Relaxed surfaces of SeTe8 (C2)

Miller indices refer to the conventional cell with roughly a = 14.0 Å, b = 4.5 Å, c = 9.7 Å, beta = 93.4°. A slab's termination, or an adsorbate's site, needn't be the most stable one. Unless it was free, the lattice is the bulk crystal's, which may come from another functional.

A (111) slab (3 Se and 24 Te atoms), relaxed in r2SCAN with the first 9 atoms held:
27
Lattice="7.3774 0 0 1.1964 10.8619 0 0 0 24.3718" pbc="T T F"
Te 6.056 7.711 11.143
Te 3.297 4.123 11.194
Se 0.314 0.392 11.375
Te 5.217 0.253 12.202
Te 0.67 3.929 12.217
Te 3.442 7.579 12.205
Te 4.782 2.847 13.229
Te 7.558 6.5 13.208
Te 3.01 10.176 13.223
Te 7.488 9.449 7.138
Te 4.702 5.781 7.189
Se 1.742 2.144 7.427
Te 4.888 9.364 8.138
Te 2.103 5.71 8.166
Te 6.672 2.021 8.253
Te 3.258 1.066 9.227
Te 6.221 4.628 9.226
Te 1.63 8.297 9.161
Te 1.847 2.347 15.227
Te 4.604 5.906 15.168
Se 7.418 9.475 15.283
Te 4.953 9.337 16.184
Te 6.605 2.12 16.269
Te 1.996 5.798 16.272
Te 1.518 8.407 17.11
Te 3.265 1.007 17.221
Te 6.032 4.646 17.215

A (101) slab (3 Se and 24 Te atoms), relaxed in r2SCAN:
27
Lattice="4.6445 0 0 0 17.3727 0 0 0 24.2652" pbc="T T F"
Te 0.471 9.573 7.167
Te 0.501 15.453 7.169
Te 0.498 4.077 7.269
Te 3.398 11.573 8.05
Te 3.456 0.079 8.112
Se 3.626 5.88 8.278
Te 0.539 13.488 9.125
Te 0.586 2.039 9.157
Te 0.564 7.732 9.251
Te 2.905 9.768 11.147
Te 2.909 15.405 11.078
Te 2.899 3.93 11.159
Se 1.339 11.615 12.133
Te 1.121 17.367 12.056
Te 1.121 5.863 12.21
Te 2.899 1.928 13.106
Te 2.905 13.463 13.118
Te 2.909 7.825 13.187
Te 0.564 15.499 15.014
Te 0.586 3.819 15.109
Te 0.539 9.742 15.141
Se 3.626 17.35 15.987
Te 3.456 5.778 16.154
Te 3.398 11.657 16.216
Te 0.498 1.78 16.996
Te 0.501 7.777 17.096
Te 0.471 13.657 17.098

A (201) slab (6 Se and 48 Te atoms), relaxed in r2SCAN with the first 24 atoms held:
54
Lattice="9.289 0 0 -2.3222 12.2798 0 0 0 31.1746" pbc="T T F"
Te 2.877 0.223 12.495
Te 7.522 0.223 12.495
Se 1.324 4.153 12.768
Se 5.968 4.153 12.768
Te 2.877 8.082 13.041
Te 7.522 8.082 13.041
Te 2.872 5.568 14.326
Te 7.517 5.568 14.326
Te 1.085 9.62 14.591
Te 5.73 9.62 14.591
Te 0.55 1.349 14.979
Te 5.194 1.349 14.979
Te -1.772 11.109 16.195
Te 2.872 11.109 16.195
Te 3.407 2.838 16.584
Te 8.052 2.838 16.584
Te 0.55 6.89 16.849
Te 5.194 6.89 16.849
Te 0.555 4.376 18.134
Te 5.2 4.376 18.134
Se -0.998 8.305 18.406
Se 3.646 8.305 18.406
Te 0.555 12.235 18.679
Te 5.2 12.235 18.679
Te 4.89 3.915 7.229
Te 0.368 3.926 7.435
Se 7.185 0.657 7.466
Te 5.021 1.439 8.532
Te 0.017 1.501 8.682
Te 3.381 5.488 8.916
Te 7.944 5.54 8.906
Te 5.084 9.464 9.3
Te 0.457 9.409 9.364
Te 5.169 6.974 10.525
Te 0.469 6.918 10.566
Te -1.252 10.956 10.937
Te 3.387 10.983 10.916
Te 2.897 2.73 11.246
Te 7.575 2.759 11.257
Te 0.572 9.729 19.929
Te 5.256 9.697 19.917
Te 1.072 1.504 20.24
Te 5.708 1.473 20.256
Te 2.844 5.528 20.617
Te 7.444 5.497 20.635
Te 2.775 3.04 21.831
Te 7.41 3.006 21.852
Te 5.631 6.904 22.271
Te 1.057 6.985 22.253
Te 6.999 10.945 22.484
Te 2.711 11.031 22.636
Te 7.336 8.523 23.744
Se 4.881 11.804 23.697
Te 2.571 8.554 23.938

A (001) slab (2 Se and 16 Te atoms), relaxed in r2SCAN:
18
Lattice="4.6445 0 0 -2.3222 7.0024 0 0 0 31.2845" pbc="T T F"
Te 0.222 6.988 7.344
Te 0.814 2.156 7.783
Te -1.482 4.87 7.759
Te 0.663 2.043 10.604
Te 2.929 4.876 10.706
Se 1.421 6.984 10.878
Te 2.885 4.354 13.843
Te 1.074 2.262 13.998
Te 2.906 0.009 14.265
Te 0.578 6.703 17.023
Te -1.252 4.45 17.285
Te 0.559 2.356 17.448
Se 1.416 6.74 20.407
Te 0.602 1.847 20.577
Te 2.983 4.681 20.677
Te 0.837 1.864 23.523
Te -1.506 4.579 23.501
Te 0.218 6.746 23.943
